Relaxed structures: P63/mmc Nb2AlC(0001) on P21/m HfTe3(001)

12 cells of Nb2AlC(0001) on 4 of HfTe3(001), with [11-20] along [100]; the film is strained by −2.3% and −4.7% in the plane and +2.5% along its normal. The learned potential PET-MAD placed the film on the substrate, for up to three pairs of terminations. DFT then relaxed up to 6 Å on each side of the interface, with the rest of the substrate held and the rest of the film rigid, and the same atoms of each slab alone.

The interface (24 Al, 24 C, 16 Hf, 48 Nb and 48 Te atoms), relaxed in r2SCAN+rVV10:
160
Lattice="0 5.9016 0 -15.7211 0 0 0 0 44.8" pbc="T T F"
Te -14.735 0.894 6.783
Te -10.805 0.894 6.783
Te -6.874 0.894 6.783
Te -2.944 0.894 6.783
Te -14.739 3.73 6.814
Te -10.809 3.73 6.814
Te -6.878 3.73 6.814
Te -2.948 3.73 6.814
Hf -12.772 2.304 8.464
Hf -8.841 2.304 8.464
Hf -4.911 2.304 8.464
Hf -0.981 2.304 8.464
Te -12.773 5.257 9.622
Te -8.842 5.257 9.622
Te -4.912 5.257 9.622
Te -0.982 5.257 9.622
Te -14.738 2.299 10.652
Te -10.808 2.299 10.652
Te -6.878 2.299 10.652
Te -2.948 2.299 10.652
Hf -14.738 5.257 11.801
Hf -10.808 5.257 11.801
Hf -6.878 5.257 11.801
Hf -2.948 5.257 11.801
Te -12.773 3.837 13.446
Te -8.843 3.837 13.446
Te -4.913 3.837 13.446
Te -0.983 3.837 13.446
Te -12.773 0.747 13.501
Te -8.843 0.747 13.501
Te -4.913 0.747 13.501
Te -0.983 0.747 13.501
Te -14.738 2.324 16.84
Te -10.808 2.324 16.84
Te -6.878 2.324 16.84
Te -2.948 2.324 16.84
Te -14.738 5.136 16.895
Te -10.808 5.136 16.895
Te -6.878 5.136 16.895
Te -2.948 5.136 16.895
Hf -12.773 3.716 18.54
Hf -8.843 3.716 18.54
Hf -4.913 3.716 18.54
Hf -0.983 3.716 18.54
Te -0.979 0.767 19.619
Te -12.716 0.766 19.72
Te -4.952 0.767 19.666
Te -8.867 0.765 19.849
Te -14.718 3.713 20.652
Te -2.963 3.714 20.659
Te -10.837 3.713 20.809
Te -6.834 3.713 20.756
Hf -2.924 0.765 21.726
Hf -14.764 0.765 21.753
Hf -6.776 0.765 21.887
Hf -10.896 0.762 22.007
Te -1.002 2.271 23.279
Te -1.003 5.16 23.279
Te -8.765 2.23 23.554
Te -13.021 2.253 23.579
Te -4.718 2.251 23.571
Te -13.022 5.173 23.578
Te -8.761 5.196 23.554
Te -4.716 5.176 23.569
Nb -14.197 0.761 25.917
Nb -3.774 0.761 25.943
Nb -9.017 0.761 26.022
Nb -11.557 2.233 26.027
Nb -6.38 2.241 25.981
Nb -14.209 3.712 26.028
Nb -9.009 3.712 26.031
Nb -3.775 3.712 26.033
Nb -11.557 5.192 26.027
Nb -6.38 5.184 25.98
Nb -1.113 2.251 26.056
Nb -1.113 5.173 26.056
C -5.489 0.761 27.237
C -10.728 0.761 27.313
C -0.23 0.761 27.257
C -13.323 2.232 27.25
C -8.103 2.237 27.278
C -2.871 2.238 27.27
C -10.731 3.712 27.307
C -5.503 3.712 27.261
C -0.228 3.712 27.294
C -13.323 5.192 27.25
C -8.103 5.187 27.278
C -2.871 5.186 27.27
Nb -12.474 0.761 28.562
Nb -7.23 0.761 28.555
Nb -1.997 0.761 28.561
Nb -15.078 2.232 28.567
Nb -9.843 2.239 28.602
Nb -4.613 2.234 28.557
Nb -12.469 3.712 28.574
Nb -7.23 3.712 28.565
Nb -1.988 3.712 28.581
Nb -15.078 5.192 28.567
Nb -9.843 5.186 28.602
Nb -4.613 5.191 28.557
Al -14.187 0.761 30.854
Al -8.947 0.761 30.854
Al -3.707 0.761 30.854
Al -11.567 2.236 30.854
Al -6.327 2.236 30.854
Al -1.086 2.236 30.854
Al -14.187 3.712 30.854
Al -8.947 3.712 30.854
Al -3.707 3.712 30.854
Al -11.567 5.187 30.854
Al -6.327 5.187 30.854
Al -1.086 5.187 30.854
Nb -12.453 0.762 33.133
Nb -7.213 0.762 33.133
Nb -1.972 0.762 33.133
Nb -15.073 2.237 33.133
Nb -9.833 2.237 33.133
Nb -4.592 2.237 33.133
Nb -12.453 3.713 33.133
Nb -7.213 3.713 33.133
Nb -1.972 3.713 33.133
Nb -15.073 5.188 33.133
Nb -9.833 5.188 33.133
Nb -4.592 5.188 33.133
C -10.716 0.76 34.429
C -5.475 0.76 34.429
C -0.235 0.76 34.429
C -13.336 2.235 34.429
C -8.095 2.235 34.429
C -2.855 2.235 34.429
C -10.716 3.711 34.429
C -5.475 3.711 34.429
C -0.235 3.711 34.429
C -13.336 5.186 34.429
C -8.095 5.186 34.429
C -2.855 5.186 34.429
Nb -14.217 0.758 35.707
Nb -8.977 0.758 35.707
Nb -3.737 0.758 35.707
Nb -11.597 2.234 35.707
Nb -6.357 2.234 35.707
Nb -1.116 2.234 35.707
Nb -14.217 3.709 35.707
Nb -8.977 3.709 35.707
Nb -3.737 3.709 35.707
Nb -11.597 5.185 35.707
Nb -6.357 5.185 35.707
Nb -1.116 5.185 35.707
Al -12.471 0.762 37.976
Al -7.231 0.762 37.976
Al -1.99 0.762 37.976
Al -15.091 2.237 37.976
Al -9.851 2.237 37.976
Al -4.611 2.237 37.976
Al -12.471 3.712 37.976
Al -7.231 3.712 37.976
Al -1.99 3.712 37.976
Al -15.091 5.188 37.976
Al -9.851 5.188 37.976
Al -4.611 5.188 37.976

The strained slab of P63/mmc Nb2AlC(0001) alone (24 Al, 24 C and 48 Nb atoms), relaxed in r2SCAN+rVV10:
96
Lattice="0 5.9016 0 -15.7211 0 0 0 0 25.6" pbc="T T F"
Nb -14.182 0.753 6.827
Nb -8.941 0.752 6.83
Nb -3.701 0.753 6.827
Nb -11.561 2.228 6.827
Nb -6.321 2.227 6.827
Nb -1.08 2.228 6.828
Nb -14.181 3.703 6.829
Nb -8.942 3.703 6.826
Nb -3.701 3.703 6.829
Nb -11.561 5.178 6.827
Nb -6.321 5.179 6.826
Nb -1.081 5.178 6.825
C -10.677 0.752 8.074
C -5.437 0.753 8.074
C -0.197 0.753 8.074
C -13.298 2.228 8.074
C -8.058 2.227 8.074
C -2.817 2.228 8.074
C -10.678 3.703 8.075
C -5.437 3.703 8.074
C -0.197 3.703 8.074
C -13.298 5.178 8.074
C -8.058 5.179 8.074
C -2.818 5.178 8.074
Nb -12.414 0.752 9.37
Nb -7.173 0.752 9.37
Nb -1.933 0.752 9.369
Nb -15.034 2.228 9.37
Nb -9.793 2.228 9.37
Nb -4.553 2.228 9.37
Nb -12.414 3.703 9.37
Nb -7.173 3.703 9.37
Nb -1.933 3.703 9.37
Nb -15.034 5.179 9.37
Nb -9.793 5.179 9.37
Nb -4.553 5.179 9.37
Al -14.14 0.752 11.658
Al -8.9 0.752 11.658
Al -3.66 0.752 11.658
Al -11.52 2.228 11.658
Al -6.28 2.228 11.658
Al -1.04 2.228 11.658
Al -14.14 3.703 11.658
Al -8.9 3.703 11.658
Al -3.66 3.703 11.658
Al -11.52 5.178 11.658
Al -6.28 5.178 11.658
Al -1.04 5.178 11.658
Nb -12.406 0.753 13.937
Nb -7.166 0.753 13.937
Nb -1.925 0.753 13.937
Nb -15.026 2.228 13.937
Nb -9.786 2.228 13.937
Nb -4.545 2.228 13.937
Nb -12.406 3.704 13.937
Nb -7.166 3.704 13.937
Nb -1.925 3.704 13.937
Nb -15.026 5.179 13.937
Nb -9.786 5.179 13.937
Nb -4.545 5.179 13.937
C -10.669 0.751 15.233
C -5.428 0.751 15.233
C -0.188 0.751 15.233
C -13.289 2.226 15.233
C -8.048 2.226 15.233
C -2.808 2.226 15.233
C -10.669 3.702 15.233
C -5.428 3.702 15.233
C -0.188 3.702 15.233
C -13.289 5.177 15.233
C -8.048 5.177 15.233
C -2.808 5.177 15.233
Nb -14.17 0.75 16.511
Nb -8.93 0.75 16.511
Nb -3.69 0.75 16.511
Nb -11.55 2.225 16.511
Nb -6.31 2.225 16.511
Nb -1.069 2.225 16.511
Nb -14.17 3.7 16.511
Nb -8.93 3.7 16.511
Nb -3.69 3.7 16.511
Nb -11.55 5.176 16.511
Nb -6.31 5.176 16.511
Nb -1.069 5.176 16.511
Al -12.424 0.753 18.78
Al -7.184 0.753 18.78
Al -1.944 0.753 18.78
Al -15.044 2.228 18.78
Al -9.804 2.228 18.78
Al -4.564 2.228 18.78
Al -12.424 3.704 18.78
Al -7.184 3.704 18.78
Al -1.944 3.704 18.78
Al -15.044 5.179 18.78
Al -9.804 5.179 18.78
Al -4.564 5.179 18.78
